Relaxed surfaces of La4SbO4I (Cmmm)

Miller indices refer to the conventional cell with roughly a = 5.9 Å, b = 13.2 Å, c = 5.9 Å. A slab's termination, or an adsorbate's site, needn't be the most stable one. Unless it was free, the lattice is the bulk crystal's, which may come from another functional.

A (131) slab (4 I, 16 La, 16 O and 4 Sb atoms), relaxed in r2SCAN+D4:
40
Lattice="8.2806 0 0 -2.0753 9.0485 0 0 0 26.2101" pbc="T T F"
O 6.18 8.023 7.848
O 2.071 7.962 7.97
I -0.049 3.05 8.187
La 2.11 5.707 8.601
La 6.144 5.77 8.625
La -0.021 8.831 8.579
La 4.124 8.885 8.582
Sb 4.102 2.767 8.743
O -0.008 6.574 9.305
O 4.117 6.659 9.373
O 2.047 5.29 10.875
O 6.212 5.257 10.893
Sb 0.018 0.055 11.457
La 6.198 2.932 11.495
La 2.077 2.968 11.563
La -0.015 6.117 11.687
La 4.133 6.077 11.706
I 2.07 8.982 11.651
O -0.024 3.854 12.32
O 4.157 3.831 12.408
O 6.192 2.376 13.802
O 2.093 2.353 13.89
La 2.083 0.09 14.523
La 6.216 0.13 14.504
La -0.009 3.238 14.647
I 6.204 6.273 14.559
La 4.151 3.275 14.716
Sb 2.051 6.152 14.753
O 0.022 0.917 15.336
O 4.137 0.95 15.318
O 4.157 8.596 16.837
O 0.001 8.681 16.905
Sb 6.247 3.44 17.467
La 4.205 0.437 17.585
La -0.042 0.499 17.609
La 0.014 6.424 17.631
La 4.149 6.37 17.628
I 2.117 3.156 18.023
O 6.203 7.293 18.241
O 2.093 7.233 18.362

A (010) slab (4 I, 16 La, 16 O and 4 Sb atoms), relaxed in r2SCAN+D4:
40
Lattice="5.8528 0 0 0 11.7154 0 0 0 28.8013" pbc="T T F"
I 2.926 8.429 7.855
Sb 0 0.108 8.217
La 0 8.986 9.849
La 0 2.741 9.949
La 2.926 11.687 9.92
La 2.926 5.964 10.017
O 1.453 4.41 10.939
O 4.4 4.41 10.939
O 1.429 7.341 11.056
O 4.423 7.341 11.056
O 1.492 1.541 11.224
O 4.361 1.541 11.224
O 1.475 10.192 11.206
O 4.378 10.192 11.206
La 0 5.86 12.229
La 2.926 2.993 12.31
La 2.926 8.783 12.344
La 0 11.71 12.283
Sb 2.926 5.858 14.314
I 0 2.94 14.376
I 0 8.798 14.426
Sb 2.926 0.001 14.488
La 2.926 2.926 16.458
La 0 5.852 16.519
La 2.926 8.85 16.492
La 0 0.002 16.572
O 1.475 4.335 17.595
O 4.378 4.335 17.595
O 1.492 7.399 17.577
O 4.361 7.399 17.577
O 1.429 1.483 17.745
O 4.423 1.483 17.745
O 1.453 10.267 17.863
O 4.4 10.267 17.863
La 2.926 0.106 18.784
La 2.926 5.83 18.882
La 0 8.598 18.852
La 0 3.128 18.952
Sb 0 5.965 20.584
I 2.926 2.571 20.946

A (021) slab (6 I, 24 La, 24 O and 6 Sb atoms), relaxed in r2SCAN+D4:
60
Lattice="9.2834 0 0 3.69 11.1088 0 0 0 28.7661" pbc="T T F"
I 8.277 3.405 7.753
La 2.473 2.24 8.788
La 4.42 7.798 8.806
O 3.735 0.446 8.947
O 6.504 8.493 8.944
O 4.498 2.995 9.062
O 5.581 5.98 9.062
La 5.965 1.179 9.233
La 7.836 6.571 9.252
Sb 3.677 10.985 9.945
Sb 1.891 5.671 9.967
La 7.028 9.992 10.63
La 5.12 4.471 10.722
O 8.354 8.007 11.046
O 9.268 10.808 11.018
O 6.466 2.467 11.07
O 7.41 5.252 11.092
La 8.672 3.287 11.417
La 10.539 8.83 11.466
I 2.715 2.169 12.167
I 4.65 7.717 12.235
La 6.125 1.038 12.95
La 7.981 6.608 12.964
O 8.348 1.843 13.284
O 9.282 4.627 13.303
O 10.197 7.406 13.348
O 11.116 10.19 13.327
La 2.224 5.441 13.597
La 4.071 10.97 13.552
Sb 5.541 4.327 14.383
Sb 7.386 9.881 14.383
La 8.859 3.212 15.169
La 10.702 8.792 15.214
O 0.886 1.248 15.418
O 3.656 9.572 15.439
O 1.8 4.026 15.463
O 2.734 6.81 15.482
La 3.101 2.046 15.802
La 4.957 7.616 15.816
I 6.432 0.936 16.531
I 8.367 6.484 16.599
La 2.411 5.367 17.349
La 4.233 10.932 17.3
O 2.729 0.646 17.72
O 3.672 3.402 17.674
O 4.616 6.186 17.696
O 5.504 8.954 17.748
La 5.962 4.182 18.044
La 7.744 9.771 18.136
Sb 9.192 2.983 18.799
Sb 11.095 8.777 18.821
La 3.246 2.082 19.514
La 5.117 7.475 19.533
O 5.501 2.673 19.704
O 6.584 5.658 19.704
O 4.579 0.16 19.822
O 7.347 8.207 19.819
La 6.662 0.855 19.96
La 8.609 6.413 19.979
I 2.805 5.249 21.013
